Relaxed point defects in Ta3MoN2 (P4mm)

Each is one defect in a periodic cell, named by the atoms that it adds and removes. Nearby atoms may have rearranged, and its site needn't be the most stable one. Unless it was free, the lattice is the bulk crystal's, which may come from another functional.

One N vacancy (Mo10N19Ta30), relaxed in r2SCAN:
59
Lattice="-9.3217 -3.1072 0 -3.1072 9.3217 0 6.2144 -3.1072 -7.8961" pbc="T T T"
N -1.558 -4.662 -6.951
N -4.661 -1.554 -6.966
N -1.555 -1.553 -6.979
N 1.553 -1.555 -6.979
N 4.662 -1.558 -6.951
N -4.662 1.558 -6.951
N -1.553 1.555 -6.979
N 1.555 1.553 -6.979
N -1.554 4.661 -6.966
N 1.558 4.662 -6.951
Ta 0 0 -6.753
Ta -3.111 -3.113 -6.61
Ta 0.001 -3.115 -6.613
Ta 3.113 -3.111 -6.61
Ta -3.115 -0.001 -6.613
Ta 3.115 0.001 -6.613
Ta -6.214 3.107 -6.606
Ta -3.113 3.111 -6.61
Ta -0.001 3.115 -6.613
Ta 3.111 3.113 -6.61
Ta -4.661 -1.554 -4.697
Ta -1.545 -1.549 -4.722
Ta 1.549 -1.545 -4.722
Ta -1.549 1.545 -4.722
Ta 1.545 1.549 -4.722
Ta -7.752 1.564 -4.668
Ta -4.672 1.57 -4.668
Ta -7.757 4.645 -4.668
Ta -4.677 4.65 -4.668
Ta -1.554 4.661 -4.697
Mo -6.22 -3.107 -3.155
Mo -3.102 0 -3.155
Mo 0 0 -3.155
Mo 0 3.102 -3.155
Mo -3.107 6.22 -3.155
Mo -6.215 -0.004 -3.14
Mo -9.326 3.108 -3.14
Mo -3.103 3.107 -3.14
Mo -6.214 6.219 -3.14
Mo -6.214 3.107 -2.94
Ta -4.661 -1.554 -1.317
Ta -7.765 -1.548 -1.33
Ta -7.813 1.521 -1.31
Ta -4.628 1.508 -1.31
Ta -1.56 1.557 -1.33
Ta -10.869 4.657 -1.33
Ta -7.801 4.706 -1.31
Ta -4.615 4.694 -1.31
Ta -1.554 4.661 -1.317
Ta -4.664 7.762 -1.33
N -9.342 -0.025 -0.955
N -6.219 -0.003 -0.956
N -3.082 -0.021 -0.955
N 0 0 -0.966
N -9.325 3.112 -0.956
N -3.104 3.102 -0.956
N -9.347 6.235 -0.955
N -6.21 6.217 -0.956
N -3.086 6.24 -0.955
